Relaxed structures: GaAs/InP on In0.875Ga0.125P(001)

Each layer is strained to the substrate's lattice, and an alloy is one quasirandom cell.

A superlattice of the two layers (As6Ga6In6P6), relaxed in r2SCAN:
24
Lattice="4.1217 0 0 0 4.1217 0 0 0 34.3081" pbc="T T T"
Ga 0 0 0.687
As 2.061 0 2.058
Ga 2.061 2.061 3.427
As 0 2.061 4.801
Ga 0 0 6.173
As 2.061 0 7.546
Ga 2.061 2.061 8.918
As 0 2.061 10.29
Ga 0 0 11.663
As 2.061 0 13.035
Ga 2.061 2.061 14.408
As 0 2.061 15.768
In 0 0 17.367
P 2.061 0 18.853
In 2.061 2.061 20.341
P 0 2.061 21.828
In 0 0 23.314
P 2.061 0 24.801
In 2.061 2.061 26.288
P 0 2.061 27.774
In 0 0 29.261
P 2.061 0 30.748
In 2.061 2.061 32.234
P 0 2.061 33.732
